Relaxed structures: amorphous SiO2/HfO2 with an oxide layer of 75% Ga and 25% Sr

Each slab has the added oxide between SiO2 below and HfO2 above. Learned potentials melted, quenched and relaxed it. DFT then relaxed only its middle, for up to 12 steps.

A slab (Ga6Hf24O107Si24Sr2), relaxed in r2SCAN:
163
Lattice="10.5 0 0 0 10.5 0 0 0 29" pbc="T T F"
O 7.487 4.775 5.474
O 4.785 4.361 5.583
O 6.222 2.207 5.746
O 2.153 3.563 5.943
O 9.976 4.324 5.907
O 9.567 6.902 5.939
Si 6.265 3.812 6.032
O 0.274 1.742 6.233
Si 8.825 5.439 6.237
O 1.538 8.068 6.159
O 9.984 9.557 6.328
O 6.051 10.086 6.306
O 8.296 1.01 6.399
Si 0.625 3.317 6.477
Si 3.409 4.463 6.466
O 2.889 5.972 6.488
O 4.306 8.141 6.563
Si 6.728 1.001 6.73
Si 10.488 8.053 6.677
Si 9.77 0.587 6.82
Si 2.859 7.511 6.927
Si 5.507 8.925 7.309
O 6.395 3.799 7.652
O 8.242 5.737 7.723
O 6.797 7.999 7.747
O 0.604 3.731 8.031
O 3.838 4.085 8
O 0.049 7.833 8.329
O 9.853 0.628 8.427
O 6.477 1.127 8.358
Si 7.15 6.618 8.54
O 2.609 7.785 8.511
O 4.895 9.647 8.627
Si 5.287 4.387 8.662
O 5.663 5.964 8.728
Si 1.288 8.172 9.332
Si 5.497 0.425 9.448
O 1.519 1.8 9.487
Si 0.933 3.313 9.518
O 1.393 9.76 9.547
Si 0.487 0.554 9.554
O 7.83 6.696 9.997
O 4.324 1.406 10.065
O 1.945 4.38 10.148
O 5.242 3.807 10.182
O 10.128 3.251 10.462
O 6.459 0.164 10.733
O 1.31 7.584 10.848
O 10.103 0.628 10.902
Si 4.571 2.654 11.107
O 8.02 2.28 11.366
Si 7.803 7.461 11.432
Si 9.615 2.097 11.467
O 6.249 8.012 11.475
O 8.916 8.553 11.532
Si 2.232 4.523 11.731
Si 6.937 1.2 11.89
O 3.308 3.262 12.013
O 3.014 5.906 11.952
O 3.618 8.409 11.977
Si 2.364 7.377 12.077
O 5.591 2.091 12.267
O 0.876 4.662 12.57
Si 5.101 8.047 12.583
O 7.946 6.443 12.776
O 10.35 1.974 12.878
Sr 10.25 9.633 12.987
O 7.743 0.492 13.084
O 5.066 6.671 13.393
O 1.536 7.641 13.486
O 5.489 9.289 13.624
Ga 10.447 4.596 14.113
Si 8.219 6.851 14.329
Ga 7.228 9.735 14.254
O 8.512 8.462 14.428
Ga 10.424 2.039 14.692
O 8.941 3.298 14.688
O 9.571 6.024 14.858
Sr 3.591 3.099 15
O 1.079 3.417 14.984
Ga 4.921 6.701 15.186
Ga 2.188 7.266 15.175
O 6.924 6.623 15.345
O 3.749 8.229 15.337
Ga 4.612 9.866 15.317
O 10.191 0.441 15.427
O 3.235 5.689 15.388
O 6.383 0.061 15.619
O 3.381 0.664 15.555
Si 8.02 3.384 16.017
O 6.603 4.094 15.997
O 8.103 2.007 16.913
O 1.364 7.025 16.86
O 4.298 4.024 17.203
O 8.773 4.37 17.174
O 5.039 6.644 17.163
O 1.485 1.73 17.319
O 1.475 9.689 17.34
Hf 6.899 5.809 17.376
O 8.583 6.94 17.372
O 4.902 9.555 17.369
Hf 10.333 0.403 17.457
O 4.969 1.569 17.476
O 1.391 4.524 17.474
O 8.484 9.858 17.479
Hf 3.155 0.547 17.635
Hf 6.659 0.45 17.648
Hf 3.148 5.587 17.57
Hf 10.285 5.821 17.643
Hf 4.904 3.052 18.846
O 10.063 1.943 18.865
Hf 1.414 3.07 18.871
Hf 8.419 3.095 18.91
O 3.178 7.193 18.889
Hf 4.966 8.247 18.862
Hf 1.508 8.409 18.87
Hf 8.492 8.39 18.864
O 6.699 4.506 19.05
O 6.723 7.219 18.959
O 6.798 1.926 19.145
O 10.357 7.201 19.081
O 3.154 1.972 19.161
O 10.12 4.521 19.324
O 3.188 9.724 19.327
O 6.66 9.696 19.313
O 10.264 9.721 19.3
O 3.185 4.511 19.373
O 4.946 3.35 20.973
O 1.444 3.353 20.975
O 8.441 3.352 20.972
O 1.448 8.603 20.979
O 4.942 8.601 20.973
O 8.443 8.601 20.976
O 1.444 0.631 21.171
O 4.942 0.629 21.172
O 8.443 0.628 21.169
O 1.445 5.881 21.17
O 4.944 5.878 21.167
O 8.444 5.88 21.17
Hf 3.194 4.766 21.456
Hf 6.693 4.766 21.456
Hf 10.193 4.768 21.457
Hf 3.193 10.016 21.461
Hf 6.692 10.017 21.458
Hf 10.194 10.018 21.46
Hf 1.444 2.104 22.56
Hf 4.943 2.104 22.56
Hf 8.442 2.104 22.557
Hf 1.446 7.352 22.562
Hf 4.944 7.353 22.558
Hf 8.444 7.353 22.561
O 3.195 3.399 22.931
O 6.694 3.401 22.934
O 10.191 3.4 22.931
O 3.197 8.648 22.938
O 6.691 8.65 22.932
O 10.193 8.649 22.935
O 3.192 0.957 22.986
O 6.694 0.958 22.982
O 10.193 0.959 22.984
O 3.195 6.205 22.982
O 6.694 6.207 22.982
O 10.195 6.207 22.984

A slab (Ga6Hf24O107Si24Sr2), relaxed in r2SCAN:
163
Lattice="10.5 0 0 0 10.5 0 0 0 29" pbc="T T F"
O 8.751 1.072 5.36
O 0.899 1.515 5.477
O 9.747 3.645 5.568
O 7.981 8.925 5.638
O 6.188 0.344 5.838
O 9.071 6.394 5.844
O 3.649 1.097 5.892
Si 9.928 2.061 5.948
Si 7.746 10.481 6.077
O 7.373 4.471 6.216
Si 8.949 4.845 6.349
Si 2.13 1.106 6.475
Si 8.864 7.868 6.519
O 10.311 8.581 6.598
Si 5.07 1.144 6.69
O 5.533 2.681 6.856
O 1.906 10.106 7.052
Si 6.373 3.944 7.367
O 9.815 1.931 7.577
O 2.064 2.247 7.609
O 8.029 0.079 7.683
O 5.334 5.141 7.708
Si 0.784 9.171 7.735
O 9.45 4.824 7.906
O 8.181 7.773 8.004
O 4.922 0.519 8.19
O 1.421 7.861 8.421
Si 9.256 0.728 8.516
O 7.304 3.575 8.661
O 10.433 10.126 8.747
O 3.167 4.187 8.857
Si 4.35 5.271 8.976
Si 2.384 2.801 9.072
O 3.718 6.763 9.056
Si 8.555 4.474 9.242
Si 7.991 7.473 9.568
Si 4.771 1.007 9.709
Si 2.296 7.318 9.699
O 8.009 5.876 9.814
O 3.418 1.898 9.95
O 1.057 2.827 9.949
O 9.096 1.357 9.954
O 6.579 7.976 10.229
O 6.011 1.859 10.268
O 5.166 5.002 10.328
O 9.17 8.216 10.392
O 9.31 3.774 10.491
O 1.468 6.229 10.635
O 4.589 10.221 10.591
Si 10.149 2.373 10.683
O 2.643 8.534 10.697
Si 3.652 9.41 11.604
Si 6.462 2.162 11.794
Si 5.595 5.032 11.877
Si 6.35 7.922 11.852
O 0.171 1.669 12.024
Si 9.286 8.268 12.026
O 6.579 3.765 12.053
O 7.766 1.356 12.21
Si 0.921 6.138 12.213
O 4.862 8.48 12.261
O 6.349 6.37 12.354
O 9.952 6.812 12.397
O 7.726 8.488 12.538
Sr 2.936 2.808 12.556
O 10.263 9.413 12.561
O 2.749 10.37 12.567
O 0.837 4.548 12.741
O 5.203 1.704 12.752
O 4.233 4.949 12.759
O 1.989 6.918 13.133
Hf 0.848 0.265 13.478
Ga 8.411 1.607 13.864
Ga 3.451 6.213 13.901
O 9.198 3.252 14.02
Si 0.267 3.671 14.085
O 1.232 2.344 14.209
Si 5.38 1.43 14.395
O 5.167 10.357 14.617
O 9.617 0.5 14.754
O 6.856 1.928 14.848
O 4.398 7.56 14.799
O 4.204 2.372 14.992
O 1.849 9.632 14.988
O 2.846 4.971 15.129
Ga 3.753 9.391 15.123
O 0.202 4.648 15.38
O 7.723 7.55 15.702
O 5.587 4.787 15.833
Hf 5.98 6.743 15.937
Ga 1.417 5.644 16.32
Sr 8.216 3.6 16.393
Hf 3.977 3.802 16.383
Ga 9.405 0.088 16.564
O 2.223 7.331 16.77
O 10.049 8.849 16.75
O 3.426 10.206 16.834
Hf 1.586 9.226 17.032
O 7.958 0.921 17.256
Hf 8.796 7.32 17.374
O 5.056 7.6 17.436
O 7.297 5.815 17.493
O 10.469 6.154 17.522
O 0.466 0.603 17.55
O 2.649 4.973 17.645
O 3.589 2.308 17.797
O 9.969 3.473 18.244
Hf 3.325 6.81 18.543
O 7.913 8.493 18.633
O 7.102 3.177 18.659
Hf 3.733 0.232 18.782
O 4.795 4.617 18.819
O 2.732 8.857 18.794
O 5.653 10.044 18.837
Ga 6.151 8.298 18.875
Hf 7.094 1.187 19.008
Hf 0.257 1.89 19.108
Hf 6.802 5.026 19.258
Hf 0.172 5.113 19.266
Hf 3.496 3.283 19.557
O 2.125 1.168 19.727
O 1.513 3.556 19.704
O 8.794 5.916 19.673
O 1.788 6.375 19.749
O 8.927 1.278 19.786
O 5.061 1.706 19.781
O 5.412 6.825 19.759
O 0.07 5.103 21.406
O 3.562 5.095 21.403
O 7.063 5.096 21.401
O 3.563 10.347 21.399
O 7.067 10.346 21.399
O 0.062 10.352 21.401
O 0.065 2.38 21.592
O 3.565 2.373 21.596
O 7.067 2.372 21.595
O 0.067 7.628 21.595
O 3.565 7.622 21.598
O 7.066 7.622 21.596
Hf 1.813 1.262 21.881
Hf 5.314 1.26 21.883
Hf 8.817 1.26 21.885
Hf 1.815 6.51 21.89
Hf 5.315 6.509 21.887
Hf 8.817 6.511 21.885
Hf 0.066 3.846 22.987
Hf 3.564 3.844 22.987
Hf 7.066 3.844 22.985
Hf 0.066 9.098 22.985
Hf 3.566 9.096 22.983
Hf 7.067 9.095 22.984
O 1.813 2.696 23.41
O 5.316 2.696 23.409
O 8.817 2.697 23.413
O 1.815 5.139 23.366
O 5.314 5.137 23.359
O 8.812 5.138 23.357
O 1.815 7.949 23.413
O 5.316 7.947 23.41
O 8.817 7.947 23.412
O 1.814 10.39 23.354
O 5.315 10.388 23.356
O 8.813 10.389 23.36

A slab (Ga6Hf24O107Si24Sr2), relaxed in r2SCAN:
163
Lattice="10.5 0 0 0 10.5 0 0 0 30" pbc="T T F"
O 8.5 3.417 5.475
O 6.526 1.433 5.993
Si 7.221 2.867 6.394
O 3.839 0.305 6.563
O 5.876 3.805 6.607
Si 9.366 3.855 6.864
Si 5.399 0.698 6.959
O 9.153 5.465 7.016
O 0.466 3.497 7.084
O 6.089 9.77 7.227
O 1.533 9.385 7.414
Si 2.679 0.043 7.71
O 8.234 2.994 7.746
O 3.312 3.668 7.707
O 7.688 7.738 7.805
O 1.906 1.447 7.942
Si 4.943 3.433 7.918
Si 1.785 3.06 8.009
O 5.182 1.82 8.149
Si 8.811 6.591 8.137
O 10.291 7.312 8.329
Si 6.584 8.789 8.394
Si 1.046 8.331 8.593
O 2.461 7.602 9.036
O 5.242 8.067 9.017
O 5.672 4.279 9.097
O 3.459 9.999 9.056
O 8.081 5.749 9.335
O 7.314 9.8 9.443
O 1.367 3.552 9.505
Si 3.756 8.474 9.588
O 0.505 9.265 9.807
Si 6.831 4.94 9.978
O 7.458 3.757 10.901
O 0.032 1.856 11.031
O 6.146 6.025 10.99
Si 7.61 10.07 11.049
Si 1.297 2.941 11.05
O 3.7 8.178 11.153
O 2.818 2.368 11.298
Si 0.125 9.038 11.327
O 8.019 1.104 11.472
O 9.068 9.444 11.489
O 0.12 7.419 11.636
O 9.34 5.225 11.929
O 6.264 9.728 11.925
Si 9.402 1.588 12.178
O 1.259 9.694 12.219
O 0.967 3.856 12.347
Si 8.173 4.174 12.275
O 8.013 7.314 12.413
Si 6.678 6.409 12.469
Sr 2.196 5.98 12.581
Si 9.499 6.695 12.561
Ga 4.545 8.435 12.695
Si 3.524 2.677 12.792
O 4.943 1.903 12.925
O 8.88 2.94 13.01
O 3.744 4.235 13.099
O 7.107 4.986 13.217
O 5.539 7.053 13.348
Ga 5.867 0.455 13.409
Ga 1.481 0.414 13.492
O 10.218 1.046 13.492
O 2.32 2.017 13.758
O 3.038 7.815 13.845
O 4.416 9.833 13.923
O 10.187 6.59 14.024
O 7.399 0.266 14.308
Hf 0.298 3.011 14.555
O 8.55 8.306 14.871
Si 3.254 9.032 14.884
Sr 5.151 5.029 15.001
O 2.006 10.076 15.031
Si 9.774 7.402 15.444
Si 7.865 9.693 15.447
O 1.276 4.329 15.588
O 6.601 3.197 15.912
O 9.2 3.414 15.854
O 0.813 1.769 15.996
O 0.465 8.305 16.025
O 3.803 3.368 16.246
O 6.567 9.203 16.24
O 9.176 10.333 16.204
O 3.72 8.633 16.319
O 9.308 6.326 16.526
Hf 0.528 10.196 16.69
Si 7.925 2.926 16.824
O 5.393 6.485 17.036
Ga 5.269 2.592 17.056
Hf 2.042 3.252 17.129
O 4.731 0.882 17.251
Ga 9.68 4.78 17.278
O 7.751 1.477 17.475
Hf 5.263 8.48 17.558
O 2.105 1.116 18.019
O 8.217 3.974 18.084
O 0.468 4.042 18.327
Si 3.683 0.716 18.466
O 5.755 3.673 18.462
O 0.138 9.709 18.647
O 3.14 4.273 18.659
Hf 4.886 5.531 18.708
O 3.663 9.643 18.737
O 6.849 9.176 18.863
O 4.279 7.342 19.196
Hf 8.028 0.504 19.272
O 9.769 1.611 19.615
Ga 0.905 0.661 19.681
O 4.044 1.645 19.706
O 6.53 6.078 19.773
O 7.009 1.823 20.142
Hf 6.919 3.784 20.197
O 8.905 7.225 20.229
O 1.624 7.391 20.252
Hf -0.001 3.49 20.354
Hf 10.455 8.345 20.41
Hf 3.3 8.545 20.445
O 1.56 2.143 20.502
Hf 3.237 3.306 20.477
Hf 7.047 7.981 20.474
O 8.618 9.735 20.842
O 5.015 4.35 20.87
O 8.733 4.328 20.88
O 1.627 9.894 20.866
O 1.608 4.542 20.952
O 5.194 9.168 21
O 3.395 8.493 22.545
O 6.894 8.497 22.549
O 3.393 3.241 22.554
O 6.89 3.245 22.556
O 10.396 3.249 22.552
O 10.394 8.498 22.553
O 3.396 0.52 22.747
O 6.896 0.524 22.742
O 10.396 0.525 22.739
O 3.394 5.767 22.741
O 6.896 5.771 22.744
O 10.393 5.776 22.75
Hf 1.641 4.657 23.036
Hf 5.144 4.652 23.035
Hf 8.645 4.659 23.037
Hf 1.645 9.907 23.031
Hf 5.146 9.906 23.031
Hf 8.646 9.908 23.032
Hf 3.395 1.99 24.138
Hf 6.896 1.99 24.137
Hf 10.396 1.992 24.134
Hf 3.396 7.24 24.128
Hf 6.895 7.243 24.132
Hf 10.395 7.246 24.138
O 1.641 3.284 24.51
O 5.14 3.285 24.514
O 8.647 3.284 24.507
O 1.647 8.536 24.504
O 5.144 8.535 24.503
O 8.644 8.537 24.505
O 1.643 0.842 24.56
O 5.148 0.843 24.559
O 8.646 0.842 24.56
O 1.647 6.095 24.561
O 5.145 6.094 24.555
O 8.643 6.095 24.566

A slab (Ga6Hf24O107Si24Sr2), relaxed in r2SCAN:
163
Lattice="10.5 0 0 0 10.5 0 0 0 29" pbc="T T F"
O 1.021 2.878 5.441
O 8.848 3.365 5.421
O 9.662 0.844 5.572
O 3.728 3.622 5.607
O 1.872 5.429 5.628
O 8.934 8.699 5.569
O 8.555 5.945 5.651
O 5.6 1.878 5.91
O 6.349 4.383 5.903
Si 10.038 2.383 5.961
Si 2.183 3.877 6.037
Si 7.954 4.515 6.168
O 3.03 7.819 6.255
Si 8.817 10.15 6.304
Si 5.149 3.364 6.355
Si 9.135 7.288 6.37
O 4.617 9.996 6.424
O 7.244 10.468 6.42
O 0.26 7.228 6.548
Si 1.817 6.752 6.583
Si 5.798 0.552 6.8
Si 4.233 8.568 7.09
O 5.679 7.827 7.285
O 10.024 2.492 7.589
O 2.139 3.711 7.658
O 8.223 7.359 7.729
O 8.171 4.303 7.783
O 9.385 9.998 7.805
O 4.959 3.397 7.983
O 2.187 6.271 8.095
O 5.723 0.973 8.382
Si 9.48 3.697 8.531
Si 6.803 7.678 8.454
O 0.044 4.913 8.634
O 3.749 8.803 8.604
O 1.15 9.013 8.602
Si 1.66 4.864 8.69
Si 10.202 9.527 9.086
Si 5.411 2.436 9.177
O 6.461 6.241 9.177
O 6.8 8.867 9.525
Si 2.492 8.844 9.583
O 10.307 0.35 10.038
O 6.346 3.569 9.951
O 9.555 8.382 9.964
O 9.103 3.284 10.087
O 2.015 4.411 10.148
O 4.324 2.137 10.349
Si 6.052 5.164 10.31
O 2.656 7.477 10.534
O 2.823 10.12 10.548
O 4.444 5.417 10.618
Si 6.868 9.282 11.104
O 7.939 0.005 11.327
O 5.353 9.778 11.403
Si 9.57 0.203 11.473
Si 3.539 6.472 11.493
Sr 9.305 6.712 11.457
O 6.935 5.528 11.62
Si 9.285 3.123 11.714
Si 1.653 4.278 11.692
Si 3.822 10.061 11.833
Si 4.072 2.471 11.916
O 0.041 4.222 11.994
O 9.837 1.678 12.137
O 7.293 8.104 12.126
O 2.536 3.01 12.157
O 2.332 5.61 12.34
O 10.322 9.632 12.399
O 5.25 3.363 12.589
O 4.551 7.062 12.597
O 4.012 1.017 12.664
O 7.99 3.358 12.692
O 3.093 9.041 12.786
Ga 6.318 6.687 13.004
Si 6.587 3.602 13.551
O 9.817 7.075 13.813
Ga 10.125 8.941 14
O 6.573 5.105 14.23
O 5.161 9.645 14.482
Hf 3.486 8.297 14.586
O 0.903 3.256 14.717
O 6.527 7.43 14.746
O 2.642 0.014 14.776
O 6.321 2.542 14.785
O 3.502 2.75 14.768
Ga 1.953 1.683 14.866
O 3.568 6.34 14.899
O 8.769 9.659 14.956
Hf 4.692 1.04 15.059
Hf 2.642 4.638 15.133
O 1.083 8.464 15.199
Hf 6.95 9.323 15.448
Ga 10.442 6.878 15.501
O 1.07 5.623 16.111
Ga 10.46 2.8 16.228
Hf 6.859 6.195 16.313
O 6.35 0.595 16.354
O 1.046 1.253 16.468
O 8.964 1.878 16.523
O 8.921 6.81 16.628
O 3.428 8.593 16.565
O 3.711 0.878 16.745
O 7.671 4.399 16.87
Hf 1.971 9.828 16.861
Hf 7.136 2.401 17.011
O 3.09 4.295 16.967
O 6.818 8.153 17.08
O 0.14 3.768 17.834
O 0.142 9.155 17.822
O 5.43 6.038 17.851
Ga 1.321 5.333 17.967
O 5.384 2.759 18.156
Hf 9.288 7.91 18.474
Hf 4.096 1.074 18.642
Hf 4.195 4.439 18.573
Hf 8.899 4.641 18.574
Sr 10.473 1.082 18.7
O 10.378 6.183 18.778
O 2.422 10.309 18.82
Hf 5.953 8.168 18.871
O 5.18 9.862 18.878
O 8.053 2.799 18.957
O 2.697 5.856 19.048
O 7.796 6.328 19.081
O 7.821 9.242 19.106
O 2.922 2.735 19.156
O 3.991 0.961 20.726
O 9.238 0.958 20.707
O 3.989 4.459 20.726
O 9.238 4.453 20.711
O 3.991 7.955 20.725
O 9.239 7.958 20.709
O 1.463 0.957 20.913
O 6.71 0.954 20.91
O 1.464 4.453 20.916
O 6.709 4.455 20.904
O 1.465 7.958 20.915
O 6.71 7.954 20.901
Hf 2.581 2.705 21.212
Hf 7.827 2.705 21.189
Hf 2.582 6.206 21.209
Hf 7.829 6.205 21.188
Hf 2.579 9.708 21.208
Hf 7.827 9.704 21.188
Hf 5.245 0.953 22.308
Hf 10.486 0.954 22.297
Hf 5.246 4.454 22.305
Hf 10.49 4.452 22.299
Hf 5.247 7.952 22.303
Hf 10.49 7.955 22.296
O 1.138 2.702 22.733
O 3.951 2.709 22.685
O 6.394 2.706 22.721
O 9.196 2.704 22.663
O 1.136 6.205 22.725
O 3.95 6.206 22.685
O 6.395 6.205 22.719
O 9.197 6.206 22.663
O 1.135 9.705 22.729
O 3.95 9.708 22.68
O 6.394 9.699 22.722
O 9.194 9.71 22.662

A slab (Ga6Hf24O107Si24Sr2), relaxed in r2SCAN:
163
Lattice="10.5 0 0 0 10.5 0 0 0 29" pbc="T T F"
O 0.058 4.29 5.306
O 0.013 8.662 5.298
O 9.067 2.102 5.415
O 8.322 10.027 5.377
O 1.52 6.485 5.549
O 8.272 7.332 5.572
O 2.578 8.879 5.638
O 6.614 1.457 5.696
O 2.605 4.09 5.671
O 8.034 4.657 5.769
Si 9.034 8.709 5.948
Si 9.26 3.594 5.975
Si 1.323 4.971 6.046
Si 1.286 8.006 6.027
Si 8.101 0.973 6.051
O 4.821 10.1 6.062
O 4.25 2.17 6.155
O 4.728 7.453 6.192
O 4.949 4.838 6.494
Si 3.943 8.838 6.488
Si 5.319 1.043 6.551
Si 3.852 3.66 6.584
Si 8.076 6.075 6.576
Si 5.199 6.271 7.198
O 6.773 6.34 7.459
O 9.481 3.463 7.592
O 1.049 8.034 7.639
O 9.126 8.83 7.572
O 8.233 0.871 7.674
O 1.112 4.947 7.674
O 9.29 6.03 7.657
O 5.707 0.946 8.142
O 3.523 3.583 8.144
O 3.565 8.89 8.067
Si 10.117 4.784 8.296
O 4.507 6.543 8.646
Si 10.39 8.672 8.575
Si 7.152 0.854 8.893
O 1.491 1.993 8.921
O 0.364 10.105 9.155
Si 4.156 8.014 9.32
Si 2.816 2.818 9.414
O 7.341 2.381 9.57
Si 0.53 1.048 9.839
O 9.61 4.369 9.791
O 10.124 7.686 9.805
O 7.311 10.107 9.827
O 9.636 1.734 10.118
Si 8.684 3.025 10.277
O 5.576 8.017 10.251
O 2.411 3.99 10.42
O 3.551 1.773 10.503
O 3.159 8.408 10.511
O 1.689 6.362 10.648
O 7.069 5.923 10.991
Si 0.396 7.194 11.129
O 4.272 5.749 11.203
O 1.18 0.988 11.326
Si 2.688 5.278 11.318
Si 5.623 6.641 11.253
Ga 7.054 9.244 11.345
Si 2.693 1.258 11.832
O 8.295 3.385 11.778
O 9.875 6.166 11.884
O 8.304 8.076 11.864
Si 8.271 6.491 12.005
O 1.003 8.471 11.981
Si 2.678 8.694 12.042
O 3.111 10.254 12.332
O 5.784 7.382 12.669
O 2.198 5.044 12.821
O 6.94 10.255 12.782
O 2.705 2.257 13.119
O 3.111 7.855 13.308
Ga 8.638 3.964 13.414
O 7.92 5.779 13.46
Ga 1.55 3.63 13.785
O 10.247 3.227 14.08
Si 7.171 10.115 14.368
Hf 6.105 6.679 14.495
O 4.656 5.388 14.576
Sr 1.156 9.437 14.593
O 7.607 3.282 14.745
O 8.536 0.399 14.828
O 5.799 0.309 14.924
Sr 4.782 2.597 14.902
Ga 3.041 6.234 15.012
O 7.32 8.576 15.017
O 2.067 4.503 15.337
O 3.141 0.166 15.746
O 0.779 1.175 15.709
Hf 9.483 1.887 15.694
O 1.87 7.452 15.738
O 4.976 7.85 15.693
Ga 4.651 9.679 15.851
O 7.058 5.988 16.341
Ga 7.465 4.163 16.39
O 9.14 3.54 16.934
O 6.375 2.826 16.998
O 3.755 3.166 17.092
Hf 6.834 7.976 17.154
O 0.688 9.414 17.212
O 3.339 6.071 17.274
O 5.95 9.765 17.308
Hf 2.007 0.631 17.39
Hf 2.118 4.282 17.367
O 9.282 0.963 17.742
Hf 1.882 7.69 17.763
O 1.054 2.657 17.889
O 0.657 5.812 17.876
O 3.219 9.211 17.901
O 8.613 8.03 18.118
Hf 5.148 2.601 18.459
O 3.699 1.086 18.562
O 5.569 7.612 18.678
Hf 9.678 2.721 18.769
Hf 9.92 9.737 18.802
Hf 4.314 6.007 19.025
Hf 9.615 6.358 19.03
Hf 4.827 9.842 19.041
O 5.709 4.382 19.265
O 1.006 0.378 19.356
O 6.096 0.97 19.393
O 2.804 4.472 19.406
O 8.727 4.542 19.372
O 0.424 8.008 19.409
O 2.856 7.203 19.709
O 8.626 1.965 20.372
O 0.569 2.658 20.539
O 0.356 5.782 20.709
O 3.572 10.094 20.666
O 8.62 6.872 20.782
O 8.792 9.702 20.838
O 5.203 6.086 20.898
O 6.108 9.46 20.979
Hf 1.711 4.255 21.144
Hf 7.137 0.806 21.247
Hf 1.996 0.909 21.179
Hf 6.695 4.567 21.165
O 6 2.646 21.32
Hf 1.603 7.516 21.401
O 1.145 9.485 21.515
O 3.024 2.805 21.671
Hf 7.274 7.989 21.927
Hf 9.694 2.491 22.089
O 2.639 5.711 22.15
O 8.328 3.986 22.211
Hf 9.483 5.799 22.307
Hf 4.482 9.626 22.382
Hf 9.867 9.769 22.548
O 7.205 6.062 22.613
O 3.186 8.039 22.608
O 0.515 1.041 22.7
O 0.291 4.179 22.732
Hf 4.493 6.299 22.713
O 8.517 0.947 22.755
Hf 4.61 2.396 22.752
O 0.066 7.459 22.793
O 3.288 0.688 22.912
O 5.801 0.706 22.873
O 5.571 8.012 23.146
O 4.94 4.346 23.227
O 8.334 8.747 23.32

A slab (Ga6Hf24O107Si24Sr2), relaxed in r2SCAN:
163
Lattice="10.5 0 0 0 10.5 0 0 0 29" pbc="T T F"
O 4.976 3.59 5.45
O 7.311 4.863 5.502
O 5.118 6.359 5.51
O 6.064 8.851 5.562
O 5.819 0.955 5.651
O 8.28 0.032 5.783
O 0.345 1.408 5.829
O 8.697 2.614 5.756
O 3.318 1.573 5.928
Si 5.746 4.946 5.966
Si 4.845 2.131 6.202
Si 5.002 7.804 6.24
O 3.46 8.271 6.165
Si 6.719 10.214 6.187
Si 9.296 1.217 6.332
Si 8.514 4.124 6.314
O 9.864 5.05 6.26
Si 1.825 1.175 6.506
O 1.703 10.051 6.512
O 1.164 7.209 6.717
Si 2.095 8.552 6.992
Si 0.31 5.913 7.291
O 5.679 4.941 7.599
O 5.481 2.404 7.712
O 1.847 2.175 7.794
O 7.958 3.794 7.81
O 5.318 7.782 7.84
O 6.62 9.999 7.824
O 9.252 0.925 7.962
O 1.253 4.799 8.024
Si 6.4 3.652 8.283
O 9.771 6.56 8.317
O 2.117 8.838 8.591
Si 1.799 3.466 8.773
Si 5.643 9.071 8.773
O 8.858 8.914 8.991
O 4.357 10.012 9.091
Si 9.028 0.023 9.281
Si 9.219 7.434 9.512
Si 2.921 9.631 9.746
O 0.791 2.757 9.915
O 6.453 3.61 9.851
O 2.923 4.034 9.857
O 10.37 0.201 10.14
O 7.988 6.509 10.072
O 2.365 0.577 10.197
O 7.822 0.625 10.188
O 6.244 8.595 10.18
Si 0.967 1.283 10.612
O 10.315 7.562 10.695
O 2.972 8.574 10.933
Si 6.217 3.594 11.424
Si 3.341 4.475 11.402
O 3.578 6.077 11.475
Si 7.756 6.197 11.637
O 4.661 3.601 11.726
Si 7.559 0.851 11.783
Si 6.268 8.679 11.8
O 6.781 4.997 12.007
O 6.919 2.307 12.055
Si 3.479 7.594 12.116
O 0.894 1.434 12.216
Si 10.355 6.992 12.196
O 7.401 7.624 12.334
O 6.547 10.184 12.264
O 9.16 5.84 12.368
O 4.968 8.092 12.472
O 8.908 0.718 12.61
O 1.105 6.051 12.561
O 2.531 3.977 12.777
Si 10.196 1.365 13.335
O 10.219 8.091 13.344
O 2.661 7.969 13.425
O 9.878 2.928 13.681
Hf 0.684 4.369 13.717
Ga 3.545 4.215 14.51
O 4.284 5.841 14.476
O 0.141 0.547 14.623
Hf 1.204 7.423 14.636
O 0.037 5.752 14.941
O 8.174 9.392 14.918
Sr 8.366 7.009 15.076
O 5.497 0.515 15.154
O 4.709 3.167 15.303
O 1.844 4.043 15.378
Ga 6.545 9.708 15.6
Ga 9.726 9.907 15.682
Ga 4.276 7.059 15.795
O 5.902 7.969 15.786
Ga 4.263 1.516 15.968
O 0.065 8.272 16.06
O 2.526 7.46 16.183
O 2.562 1.145 16.4
Sr 6.145 4.289 17.165
Hf 0.984 4.319 17.323
O 7.571 6.377 17.392
O 9.911 10.435 17.425
O 10.269 2.682 17.522
O 4.825 6.359 17.505
O 7.297 9.695 17.5
O 10.25 5.981 17.601
O 5.174 2.026 17.656
Hf 1.246 1.018 17.846
Hf 1.175 7.614 17.946
O 4.854 9.569 17.851
Hf 6.297 7.884 18.012
O 1.827 9.541 17.98
O 2.187 5.707 18.149
O 2.272 3.084 18.238
Ga 6.15 0.535 18.312
O 7.863 4.215 18.901
Hf 8.864 6.062 19.046
O 7.771 1.073 19.128
Hf 8.945 9.782 19.106
Hf 9.123 2.703 19.243
Hf 3.864 2.452 19.251
Hf 3.793 6.143 19.25
Hf 3.455 9.575 19.265
O 2.551 0.898 19.439
O 7.826 7.968 19.352
O 2.566 7.754 19.487
O 10.304 7.956 19.451
O 4.74 4.311 19.559
O 10.312 0.869 19.7
O 10.324 4.356 19.692
O 5.113 7.726 19.703
O 5.04 0.755 19.8
O 3.878 2.592 21.339
O 9.129 2.588 21.338
O 3.881 6.085 21.334
O 9.128 6.09 21.334
O 3.878 9.601 21.331
O 9.127 9.6 21.33
O 1.154 2.59 21.537
O 6.404 2.587 21.528
O 1.151 6.087 21.531
O 6.402 6.083 21.535
O 1.151 9.591 21.527
O 6.401 9.586 21.531
Hf 0.035 0.84 21.822
Hf 5.285 0.837 21.82
Hf 0.037 4.336 21.826
Hf 5.285 4.333 21.825
Hf 0.038 7.84 21.818
Hf 5.291 7.835 21.821
Hf 2.622 2.588 22.925
Hf 7.869 2.584 22.92
Hf 2.623 6.087 22.916
Hf 7.873 6.084 22.919
Hf 2.622 9.591 22.915
Hf 7.873 9.588 22.916
O 1.469 0.837 23.349
O 3.911 0.84 23.293
O 6.718 0.837 23.346
O 9.16 0.836 23.295
O 3.913 4.338 23.297
O 6.721 4.332 23.35
O 9.161 4.339 23.294
O 1.476 7.839 23.339
O 3.915 7.84 23.287
O 6.726 7.835 23.346
O 9.165 7.841 23.287
O 1.473 4.341 23.351
